Relaxed structures: NiAl with Au on 4 of 10 Ni sites and In on 3 of 10 Al sites

The cell and atoms relaxed within their starting symmetry. The learned potential PET-MAD chose the sites of any additives.

The crystal (Al7Au4In3Ni6), relaxed in r2SCAN:
20
Lattice="7.1316 0.1801 0.0933 -2.6837 6.1214 -0.007 -1.3514 -0.5944 6.5687" pbc="T T T"
Au 4.423 6.085 0.172
Al 3.513 3.651 0.278
Ni 3.009 1.27 0.846
Al -0.355 4.964 1.05
Au 5.645 2.502 1.268
Al 2.171 6.046 1.67
Ni 1.704 3.646 2.022
Al 1.035 1.113 2.359
Au 4.273 4.804 2.746
Al 3.505 2.303 3.017
Ni 3.04 -0.111 3.275
In -0.409 3.457 3.633
Au 5.576 1.057 3.963
Al 2.19 4.556 4.354
Ni 1.721 2.15 4.581
In 0.912 -0.385 5.017
Ni 4.139 3.257 5.298
Al 3.507 0.826 5.591
Ni 0.359 4.578 6.072
In -0.49 2.05 6.286
